Relaxed point defects in Ga2SnZnP4 (I-4)

Each is one defect in a periodic cell, named by the atoms that it adds and removes. Nearby atoms may have rearranged, and its site needn't be the most stable one. Unless it was free, the lattice is the bulk crystal's, which may come from another functional.

One interstitial H atom (Ga8HP16Sn4Zn4), relaxed in r2SCAN with the lattice free:
33
Lattice="5.6066 5.5765 -0.0014 5.629 -5.599 -0.0081 -0.0239 16.7566 -11.0984" pbc="T T T"
P 4.514 18.28 -9.89
P 4.238 12.514 -9.669
P 1.271 15.437 -9.693
P 6.878 15.477 -9.646
H 3.662 17.397 -9.177
Ga 5.549 13.987 -8.373
Ga 5.651 8.424 -8.265
Zn 2.773 11.195 -8.339
Zn 8.055 10.883 -7.988
P 7.091 7.056 -6.998
P 4.106 9.717 -7.028
P 9.751 9.672 -6.974
P 6.994 12.686 -6.997
Sn 5.614 5.6 -5.551
Ga 2.777 8.402 -5.557
Ga 8.39 8.369 -5.512
Sn 5.545 11.185 -5.528
P 7.074 4.124 -4.105
P 4.122 7.068 -4.134
P 9.719 7.052 -4.068
P 7.058 9.73 -4.107
Zn 5.594 2.812 -2.777
Ga 2.812 5.605 -2.816
Ga 8.382 5.588 -2.776
Zn 5.581 8.394 -2.807
P 4.268 -1.319 -1.489
P 1.286 1.333 -1.498
P 6.99 1.345 -1.525
P 4.234 4.269 -1.479
Ga 5.712 -0.044 -0.123
Sn 8.329 -2.751 -0.04
Ga 11.184 0.013 -0.047
Sn 8.417 2.801 -0.03
